Relaxed structures from a DFT study of the reaction SiH3* + H* → SiH2* + H2(g) (elimination from an adsorbed fragment; the group's H leaves with the other site's H) at two neighbouring rebonded atoms at a step's foot (Si-SiH3 and Si-H) on otherwise H-covered Si(001)-2×1 with rebonded SB steps

They can include metastable forms and reference structures, such as a clean host or a free molecule. Learned potentials proposed many of the starting structures, and made any amorphous part.

A slab (H94Si205), relaxed in r2SCAN+rVV10 with the first 128 atoms held:
299
Lattice="15.3748 0 0 0 30.7495 0 0 0 27.5" pbc="T T F"
H 1.922 0.789 6
H 5.766 0.789 6
H 9.609 0.789 6
H 13.453 0.789 6
H 1.922 3.055 6
H 5.766 3.055 6
H 9.609 3.055 6
H 13.453 3.055 6
H 1.922 4.633 6
H 5.766 4.633 6
H 9.609 4.633 6
H 13.453 4.633 6
H 1.922 6.899 6
H 5.766 6.899 6
H 9.609 6.899 6
H 13.453 6.899 6
H 1.922 8.476 6
H 5.766 8.476 6
H 9.609 8.476 6
H 13.453 8.476 6
H 1.922 10.742 6
H 5.766 10.742 6
H 9.609 10.742 6
H 13.453 10.742 6
H 1.922 12.32 6
H 5.766 12.32 6
H 9.609 12.32 6
H 13.453 12.32 6
H 1.922 14.586 6
H 5.766 14.586 6
H 9.609 14.586 6
H 13.453 14.586 6
H 1.922 16.164 6
H 5.766 16.164 6
H 9.609 16.164 6
H 13.453 16.164 6
H 1.922 18.43 6
H 5.766 18.43 6
H 9.609 18.43 6
H 13.453 18.43 6
H 1.922 20.007 6
H 5.766 20.007 6
H 9.609 20.007 6
H 13.453 20.007 6
H 1.922 22.273 6
H 5.766 22.273 6
H 9.609 22.273 6
H 13.453 22.273 6
H 1.922 23.851 6
H 5.766 23.851 6
H 9.609 23.851 6
H 13.453 23.851 6
H 1.922 26.117 6
H 5.766 26.117 6
H 9.609 26.117 6
H 13.453 26.117 6
H 1.922 27.695 6
H 5.766 27.695 6
H 9.609 27.695 6
H 13.453 27.695 6
H 1.922 29.961 6
H 5.766 29.961 6
H 9.609 29.961 6
H 13.453 29.961 6
Si 1.922 1.922 6.968
Si 5.766 1.922 6.968
Si 9.609 1.922 6.968
Si 13.453 1.922 6.968
Si 1.922 5.766 6.968
Si 5.766 5.766 6.968
Si 9.609 5.766 6.968
Si 13.453 5.766 6.968
Si 1.922 9.609 6.968
Si 5.766 9.609 6.968
Si 9.609 9.609 6.968
Si 13.453 9.609 6.968
Si 1.922 13.453 6.968
Si 5.766 13.453 6.968
Si 9.609 13.453 6.968
Si 13.453 13.453 6.968
Si 1.922 17.297 6.968
Si 5.766 17.297 6.968
Si 9.609 17.297 6.968
Si 13.453 17.297 6.968
Si 1.922 21.14 6.968
Si 5.766 21.14 6.968
Si 9.609 21.14 6.968
Si 13.453 21.14 6.968
Si 1.922 24.984 6.968
Si 5.766 24.984 6.968
Si 9.609 24.984 6.968
Si 13.453 24.984 6.968
Si 1.922 28.828 6.968
Si 5.766 28.828 6.968
Si 9.609 28.828 6.968
Si 13.453 28.828 6.968
Si 0 1.922 8.327
Si 3.844 1.922 8.327
Si 7.687 1.922 8.327
Si 11.531 1.922 8.327
Si 0 5.766 8.327
Si 3.844 5.766 8.327
Si 7.687 5.766 8.327
Si 11.531 5.766 8.327
Si 0 9.609 8.327
Si 3.844 9.609 8.327
Si 7.687 9.609 8.327
Si 11.531 9.609 8.327
Si 0 13.453 8.327
Si 3.844 13.453 8.327
Si 7.687 13.453 8.327
Si 11.531 13.453 8.327
Si 0 17.297 8.327
Si 3.844 17.297 8.327
Si 7.687 17.297 8.327
Si 11.531 17.297 8.327
Si 0 21.14 8.327
Si 3.844 21.14 8.327
Si 7.687 21.14 8.327
Si 11.531 21.14 8.327
Si 0 24.984 8.327
Si 3.844 24.984 8.327
Si 7.687 24.984 8.327
Si 11.531 24.984 8.327
Si 0 28.828 8.327
Si 3.844 28.828 8.327
Si 7.687 28.828 8.327
Si 11.531 28.828 8.327
Si 0 3.844 9.63
Si 3.844 3.844 9.63
Si 7.688 3.844 9.63
Si 11.531 3.844 9.63
Si 3.862 11.527 9.614
Si 7.668 11.526 9.616
Si 11.552 11.526 9.615
Si 15.355 11.527 9.615
Si 3.863 26.91 9.616
Si 7.668 26.911 9.615
Si 11.551 26.911 9.616
Si 15.355 26.911 9.616
Si 3.868 15.38 9.668
Si 7.663 15.38 9.669
Si 11.557 15.38 9.668
Si 15.35 15.38 9.669
Si 3.876 19.218 9.711
Si 7.654 19.218 9.711
Si 11.564 19.218 9.711
Si 15.342 19.218 9.711
Si 3.869 23.056 9.669
Si 7.662 23.057 9.669
Si 11.556 23.056 9.669
Si 15.35 23.056 9.669
Si 3.846 7.718 9.795
Si 7.686 7.718 9.794
Si 11.533 7.718 9.795
Si 15.373 7.718 9.794
Si 3.846 30.719 9.794
Si 7.685 30.719 9.794
Si 11.533 30.719 9.794
Si 15.373 30.719 9.795
Si 1.922 3.844 10.944
Si 5.766 3.844 10.945
Si 9.609 3.844 10.945
Si 13.453 3.844 10.944
Si 1.922 11.497 10.869
Si 9.611 11.497 10.868
Si 1.922 26.94 10.869
Si 9.609 26.94 10.869
Si 5.764 11.58 10.956
Si 13.453 11.58 10.957
Si 1.922 15.38 10.953
Si 9.61 15.381 10.952
Si 1.922 19.218 11.006
Si 9.609 19.218 11.006
Si 1.922 23.056 10.953
Si 9.609 23.056 10.953
Si 5.766 26.857 10.958
Si 13.453 26.857 10.958
Si 5.765 15.428 11.072
Si 13.453 15.427 11.073
Si 5.765 23.009 11.073
Si 13.453 23.009 11.073
Si 1.922 7.757 11.234
Si 5.766 7.777 11.245
Si 9.608 7.757 11.235
Si 13.453 7.777 11.245
Si 5.765 19.218 11.174
Si 13.453 19.218 11.174
Si 1.922 30.679 11.234
Si 5.765 30.659 11.245
Si 9.609 30.679 11.234
Si 13.453 30.659 11.245
Si 1.922 13.393 12.162
Si 9.613 13.393 12.159
Si 1.922 25.043 12.161
Si 9.609 25.043 12.161
Si 5.762 13.47 12.336
Si 13.453 13.47 12.339
Si 1.922 17.269 12.304
Si 9.609 17.269 12.304
Si 1.922 21.167 12.304
Si 9.609 21.168 12.304
Si 5.766 24.966 12.338
Si 13.453 24.966 12.338
Si 1.922 2.01 12.428
Si 5.765 2.003 12.426
Si 9.609 2.01 12.428
Si 13.453 2.003 12.426
Si 1.922 5.678 12.428
Si 5.766 5.684 12.428
Si 9.609 5.678 12.43
Si 13.453 5.684 12.426
Si 1.922 9.848 12.524
Si 9.608 9.85 12.524
Si 1.922 28.588 12.525
Si 9.609 28.588 12.525
Si 5.766 9.88 12.556
Si 13.453 9.879 12.558
Si 5.765 17.272 12.556
Si 13.453 17.272 12.556
Si 5.765 21.164 12.556
Si 13.453 21.164 12.556
Si 5.766 28.557 12.559
Si 13.453 28.557 12.559
Si -0.002 2.638 13.641
Si 3.845 2.638 13.642
Si 7.686 2.637 13.641
Si 11.533 2.638 13.642
Si 3.845 5.049 13.642
Si 7.686 5.048 13.643
Si 11.533 5.049 13.642
Si 15.373 5.049 13.641
Si 0.063 13.133 13.567
Si 3.781 13.132 13.569
Si 7.75 13.136 13.559
Si 11.469 13.132 13.569
Si 0.062 25.303 13.567
Si 3.781 25.303 13.567
Si 7.75 25.303 13.567
Si 11.469 25.303 13.567
Si 0.024 10.634 13.736
Si 3.821 10.632 13.736
Si 7.711 10.634 13.745
Si 11.508 10.632 13.736
Si 0.024 27.802 13.736
Si 3.82 27.802 13.736
Si 7.711 27.802 13.736
Si 11.507 27.802 13.736
Si 0.116 17.18 13.804
Si 3.728 17.18 13.804
Si 7.803 17.18 13.804
Si 11.415 17.18 13.804
Si 0.116 21.256 13.804
Si 3.728 21.256 13.804
Si 7.803 21.256 13.804
Si 11.415 21.256 13.804
Si 0.712 15.066 14.901
Si 3.132 15.067 14.901
Si 8.398 15.065 14.898
Si 10.818 15.066 14.901
Si 0.712 23.369 14.9
Si 3.132 23.369 14.9
Si 8.399 23.369 14.9
Si 10.819 23.369 14.9
H -0.001 2.112 15.039
H 3.845 2.112 15.039
H 7.686 2.11 15.039
H 11.532 2.112 15.039
H -0.001 5.575 15.039
H 3.844 5.575 15.04
H 7.686 5.57 15.042
H 11.532 5.575 15.04
Si 0.715 19.218 14.98
Si 3.129 19.218 14.98
Si 8.402 19.218 14.98
Si 10.816 19.218 14.98
H 0.039 10.142 15.145
H 3.8 10.139 15.145
H 11.499 10.138 15.145
H 0.039 28.293 15.146
H 3.804 28.293 15.146
H 7.727 28.293 15.146
H 11.492 28.293 15.146
H 7.723 8.411 16.023
Si 7.72 9.897 15.961
H 0.227 15.067 16.314
H 3.617 15.067 16.314
H 7.912 15.063 16.311
H 11.302 15.067 16.314
H 0.226 23.369 16.313
H 3.617 23.369 16.313
H 7.914 23.369 16.313
H 11.304 23.369 16.313
H 0.221 19.218 16.39
H 3.623 19.218 16.39
H 7.908 19.218 16.39
H 11.31 19.218 16.39
H 6.513 10.402 16.666
H 8.925 10.408 16.665

A slab (H92Si205), relaxed in r2SCAN+rVV10 with the first 128 atoms held:
297
Lattice="15.3748 0 0 0 30.7495 0 0 0 27.5" pbc="T T F"
H 1.922 0.789 6
H 5.766 0.789 6
H 9.609 0.789 6
H 13.453 0.789 6
H 1.922 3.055 6
H 5.766 3.055 6
H 9.609 3.055 6
H 13.453 3.055 6
H 1.922 4.633 6
H 5.766 4.633 6
H 9.609 4.633 6
H 13.453 4.633 6
H 1.922 6.899 6
H 5.766 6.899 6
H 9.609 6.899 6
H 13.453 6.899 6
H 1.922 8.476 6
H 5.766 8.476 6
H 9.609 8.476 6
H 13.453 8.476 6
H 1.922 10.742 6
H 5.766 10.742 6
H 9.609 10.742 6
H 13.453 10.742 6
H 1.922 12.32 6
H 5.766 12.32 6
H 9.609 12.32 6
H 13.453 12.32 6
H 1.922 14.586 6
H 5.766 14.586 6
H 9.609 14.586 6
H 13.453 14.586 6
H 1.922 16.164 6
H 5.766 16.164 6
H 9.609 16.164 6
H 13.453 16.164 6
H 1.922 18.43 6
H 5.766 18.43 6
H 9.609 18.43 6
H 13.453 18.43 6
H 1.922 20.007 6
H 5.766 20.007 6
H 9.609 20.007 6
H 13.453 20.007 6
H 1.922 22.273 6
H 5.766 22.273 6
H 9.609 22.273 6
H 13.453 22.273 6
H 1.922 23.851 6
H 5.766 23.851 6
H 9.609 23.851 6
H 13.453 23.851 6
H 1.922 26.117 6
H 5.766 26.117 6
H 9.609 26.117 6
H 13.453 26.117 6
H 1.922 27.695 6
H 5.766 27.695 6
H 9.609 27.695 6
H 13.453 27.695 6
H 1.922 29.961 6
H 5.766 29.961 6
H 9.609 29.961 6
H 13.453 29.961 6
Si 1.922 1.922 6.968
Si 5.766 1.922 6.968
Si 9.609 1.922 6.968
Si 13.453 1.922 6.968
Si 1.922 5.766 6.968
Si 5.766 5.766 6.968
Si 9.609 5.766 6.968
Si 13.453 5.766 6.968
Si 1.922 9.609 6.968
Si 5.766 9.609 6.968
Si 9.609 9.609 6.968
Si 13.453 9.609 6.968
Si 1.922 13.453 6.968
Si 5.766 13.453 6.968
Si 9.609 13.453 6.968
Si 13.453 13.453 6.968
Si 1.922 17.297 6.968
Si 5.766 17.297 6.968
Si 9.609 17.297 6.968
Si 13.453 17.297 6.968
Si 1.922 21.14 6.968
Si 5.766 21.14 6.968
Si 9.609 21.14 6.968
Si 13.453 21.14 6.968
Si 1.922 24.984 6.968
Si 5.766 24.984 6.968
Si 9.609 24.984 6.968
Si 13.453 24.984 6.968
Si 1.922 28.828 6.968
Si 5.766 28.828 6.968
Si 9.609 28.828 6.968
Si 13.453 28.828 6.968
Si 0 1.922 8.327
Si 3.844 1.922 8.327
Si 7.687 1.922 8.327
Si 11.531 1.922 8.327
Si 0 5.766 8.327
Si 3.844 5.766 8.327
Si 7.687 5.766 8.327
Si 11.531 5.766 8.327
Si 0 9.609 8.327
Si 3.844 9.609 8.327
Si 7.687 9.609 8.327
Si 11.531 9.609 8.327
Si 0 13.453 8.327
Si 3.844 13.453 8.327
Si 7.687 13.453 8.327
Si 11.531 13.453 8.327
Si 0 17.297 8.327
Si 3.844 17.297 8.327
Si 7.687 17.297 8.327
Si 11.531 17.297 8.327
Si 0 21.14 8.327
Si 3.844 21.14 8.327
Si 7.687 21.14 8.327
Si 11.531 21.14 8.327
Si 0 24.984 8.327
Si 3.844 24.984 8.327
Si 7.687 24.984 8.327
Si 11.531 24.984 8.327
Si 0 28.828 8.327
Si 3.844 28.828 8.327
Si 7.687 28.828 8.327
Si 11.531 28.828 8.327
Si 0 3.844 9.63
Si 3.843 3.844 9.63
Si 7.689 3.844 9.63
Si 11.53 3.844 9.63
Si 3.878 11.518 9.639
Si 7.632 11.534 9.592
Si 11.587 11.534 9.592
Si 15.341 11.518 9.639
Si 3.863 26.91 9.616
Si 7.668 26.911 9.616
Si 11.551 26.911 9.616
Si 15.355 26.91 9.616
Si 3.869 15.378 9.672
Si 7.659 15.382 9.666
Si 11.56 15.382 9.666
Si 15.35 15.378 9.672
Si 3.876 19.218 9.71
Si 7.655 19.219 9.711
Si 11.564 19.219 9.711
Si 15.342 19.218 9.71
Si 3.869 23.056 9.669
Si 7.662 23.057 9.669
Si 11.556 23.057 9.669
Si 15.35 23.056 9.669
Si 3.852 7.724 9.806
Si 7.673 7.711 9.782
Si 11.546 7.711 9.782
Si 15.367 7.724 9.806
Si 3.846 30.719 9.795
Si 7.686 30.719 9.794
Si 11.533 30.719 9.795
Si 15.373 30.719 9.795
Si 9.609 11.586 10.739
Si 1.922 3.843 10.945
Si 5.766 3.841 10.944
Si 13.453 3.841 10.944
Si 9.609 3.85 10.947
Si 1.922 11.491 10.876
Si 9.609 15.412 10.937
Si 1.922 26.939 10.869
Si 9.609 26.943 10.869
Si 5.786 11.545 11.016
Si 13.433 11.545 11.016
Si 1.922 15.373 10.958
Si 1.922 19.215 11.007
Si 9.609 19.228 11.006
Si 1.922 23.055 10.953
Si 9.609 23.06 10.953
Si 5.766 26.856 10.958
Si 13.453 26.856 10.958
Si 5.767 15.416 11.079
Si 13.451 15.416 11.079
Si 5.765 23.008 11.073
Si 13.453 23.008 11.073
Si 9.609 7.742 11.171
Si 1.922 7.759 11.24
Si 5.765 19.215 11.173
Si 13.453 19.215 11.173
Si 1.922 30.678 11.234
Si 5.766 30.659 11.246
Si 9.609 30.681 11.234
Si 13.452 30.659 11.246
Si 5.778 7.781 11.272
Si 13.441 7.781 11.272
Si 9.609 13.421 12.116
Si 1.922 13.386 12.172
Si 1.922 25.042 12.161
Si 9.609 25.046 12.161
Si 9.609 9.893 12.263
Si 1.922 17.265 12.305
Si 9.609 17.283 12.304
Si 1.922 21.166 12.304
Si 9.609 21.174 12.305
Si 5.766 24.966 12.338
Si 13.453 24.966 12.338
Si 1.922 2.008 12.429
Si 5.767 2.003 12.427
Si 9.609 2.013 12.428
Si 13.452 2.003 12.427
Si 1.922 5.676 12.43
Si 5.766 5.678 12.428
Si 9.609 5.692 12.428
Si 13.452 5.678 12.428
Si 5.771 13.459 12.357
Si 13.447 13.459 12.357
Si 1.922 9.847 12.536
Si 1.922 28.587 12.525
Si 9.609 28.59 12.526
Si 5.765 17.268 12.555
Si 13.454 17.268 12.555
Si 5.765 21.162 12.555
Si 13.453 21.162 12.555
Si 5.765 28.557 12.559
Si 13.453 28.557 12.559
Si 5.829 9.857 12.672
Si 13.39 9.857 12.672
Si 7.782 13.133 13.548
Si 11.437 13.133 13.548
Si 3.845 2.636 13.642
Si 7.688 2.641 13.642
Si 11.531 2.641 13.642
Si 15.373 2.636 13.642
Si 3.845 5.047 13.643
Si 15.373 5.047 13.643
Si 7.688 5.053 13.642
Si 11.53 5.053 13.642
Si 0.061 13.128 13.582
Si 3.783 13.128 13.582
Si 0.062 25.302 13.567
Si 3.781 25.302 13.567
Si 7.75 25.304 13.567
Si 11.469 25.303 13.567
Si 7.903 10.641 13.748
Si 11.316 10.64 13.748
Si 0.024 27.801 13.736
Si 3.82 27.801 13.736
Si 7.711 27.802 13.737
Si 11.508 27.802 13.737
Si 0.02 10.627 13.77
Si 3.824 10.627 13.77
Si 0.116 17.179 13.805
Si 3.728 17.179 13.805
Si 7.802 17.181 13.802
Si 11.417 17.181 13.802
Si 0.116 21.255 13.803
Si 3.728 21.255 13.803
Si 7.802 21.256 13.804
Si 11.416 21.256 13.804
Si 0.712 15.068 14.907
Si 3.132 15.068 14.907
Si 8.403 15.065 14.89
Si 10.815 15.065 14.89
Si 0.712 23.368 14.9
Si 3.132 23.368 14.9
Si 8.399 23.37 14.901
Si 10.82 23.37 14.901
H -0.001 2.109 15.04
H 3.845 2.109 15.039
H 7.689 2.115 15.04
H 11.529 2.115 15.04
H 3.845 5.573 15.041
H 7.688 5.579 15.04
H 11.531 5.578 15.04
H 15.373 5.573 15.041
Si 0.715 19.217 14.98
Si 3.129 19.217 14.98
Si 8.402 19.218 14.98
Si 10.817 19.218 14.98
H 0.039 28.292 15.146
H 3.804 28.293 15.146
H 7.726 28.294 15.146
H 11.493 28.294 15.146
H 0.086 10.154 15.184
H 3.757 10.154 15.184
H 9.609 8.436 15.281
Si 9.609 9.93 15.291
H 0.228 15.073 16.32
H 3.616 15.073 16.32
H 7.907 15.052 16.299
H 11.311 15.052 16.299
H 0.227 23.368 16.313
H 3.616 23.368 16.313
H 7.915 23.371 16.314
H 11.303 23.371 16.314
H 0.222 19.218 16.39
H 3.623 19.217 16.39
H 7.909 19.219 16.391
H 11.309 19.219 16.391
H 9.609 10.381 16.714
